Relaxed surfaces of GaCoW2 (P4/nmm)

Miller indices refer to the conventional cell with roughly a = 3.1 Å, c = 11.9 Å. A slab's termination, or an adsorbate's site, needn't be the most stable one. Unless it was free, the lattice is the bulk crystal's, which may come from another functional.

A (001) slab (2 Co, 2 Ga and 4 W atoms, net moment 4.1 μB), relaxed in RPBE:
8
Lattice="3.1896 0 0 0 3.1896 0 0 0 24.9346" pbc="T T F"
Ga 2.392 2.392 7.33
Co 0.797 0.797 8.669
W 2.392 2.392 10.128
W 0.797 0.797 11.655
W 2.392 2.392 13.279
W 0.797 0.797 14.806
Co 2.392 2.392 16.266
Ga 0.797 0.797 17.605

A (001) slab with H added as an adsorbate (8 Co, 8 Ga, 1 H and 16 W atoms, net moment 15.8 μB), relaxed in RPBE with the first 16 atoms held:
33
Lattice="6.3791 0 0 0 6.3791 0 0 0 24.9346" pbc="T T F"
Ga 2.392 2.392 6.08
Ga 5.582 2.392 6.08
Ga 2.392 5.582 6.08
Ga 5.582 5.582 6.08
Co 0.797 0.797 7.419
Co 3.987 0.797 7.419
Co 0.797 3.987 7.419
Co 3.987 3.987 7.419
W 2.392 2.392 8.878
W 5.582 2.392 8.878
W 2.392 5.582 8.878
W 5.582 5.582 8.878
W 0.797 0.797 10.405
W 3.987 0.797 10.405
W 0.797 3.987 10.405
W 3.987 3.987 10.405
W 2.389 2.389 12.027
W 5.585 2.389 12.027
W 2.389 5.585 12.027
W 5.585 5.585 12.027
W 3.987 0.797 13.547
W 0.797 3.987 13.547
W 0.797 0.797 13.602
W 3.987 3.987 13.552
Co 2.389 2.389 14.999
Co 5.585 2.389 14.999
Co 2.389 5.585 14.999
Co 5.585 5.585 14.999
Ga 3.987 0.797 16.328
Ga 0.797 3.987 16.328
Ga 3.987 3.987 16.338
Ga 0.797 0.797 16.444
H 0.797 0.797 18.011

A (001) slab (8 Co, 8 Ga and 16 W atoms, net moment 16.8 μB), relaxed in RPBE with the first 16 atoms held:
32
Lattice="6.3791 0 0 0 6.3791 0 0 0 24.9346" pbc="T T F"
Ga 2.392 2.392 6.08
Ga 5.582 2.392 6.08
Ga 2.392 5.582 6.08
Ga 5.582 5.582 6.08
Co 0.797 0.797 7.419
Co 3.987 0.797 7.419
Co 0.797 3.987 7.419
Co 3.987 3.987 7.419
W 2.392 2.392 8.878
W 5.582 2.392 8.878
W 2.392 5.582 8.878
W 5.582 5.582 8.878
W 0.797 0.797 10.405
W 3.987 0.797 10.405
W 0.797 3.987 10.405
W 3.987 3.987 10.405
W 2.392 2.392 12.028
W 5.582 2.392 12.028
W 2.392 5.582 12.028
W 5.582 5.582 12.028
W 0.797 0.797 13.557
W 3.987 0.797 13.557
W 0.797 3.987 13.557
W 3.987 3.987 13.557
Co 2.392 2.392 15.012
Co 5.581 2.392 15.012
Co 2.392 5.581 15.012
Co 5.581 5.581 15.012
Ga 0.797 0.797 16.358
Ga 3.987 0.797 16.358
Ga 0.797 3.987 16.358
Ga 3.987 3.987 16.357
